Relaxed surfaces of NaBi2Ti2Ta4 (I4/mmm)

Miller indices refer to the conventional cell with roughly a = 3.4 Å, c = 32.4 Å. A slab's termination, or an adsorbate's site, needn't be the most stable one. Unless it was free, the lattice is the bulk crystal's, which may come from another functional.

A (001) slab (4 Bi, 2 Na, 8 Ta and 4 Ti atoms), relaxed in r2SCAN:
18
Lattice="4.8576 0 0 0 4.8576 0 0 0 30.7207" pbc="T T F"
Na 0 0 7.672
Bi 2.429 0 9.795
Bi 0 2.429 9.795
Ti 0 0 11.553
Ti 2.429 2.429 11.565
Ta 2.429 0 13.002
Ta 0 2.429 13.004
Ta 0 0 14.554
Ta 2.429 2.429 14.553
Ta 2.429 0 16.168
Ta 0 2.429 16.167
Ta 0 0 17.717
Ta 2.429 2.429 17.718
Ti 2.429 0 19.156
Ti 0 2.429 19.167
Bi 0 0 20.926
Bi 2.429 2.429 20.926
Na 0 2.429 23.049

A (001) slab (2 Bi, 1 Na, 4 Ta and 2 Ti atoms), relaxed in r2SCAN with the first 4 atoms held:
9
Lattice="3.4348 0 0 0 3.4348 0 0 0 28.3493" pbc="T T F"
Ti 0 0 11.56
Ta 1.717 1.717 13.002
Ta 0 0 14.555
Ta 1.717 1.717 16.165
Na 0 0 7.619
Bi 1.717 1.717 9.861
Ta 0 0 17.72
Ti 1.717 1.717 19.181
Bi 0 0 20.922
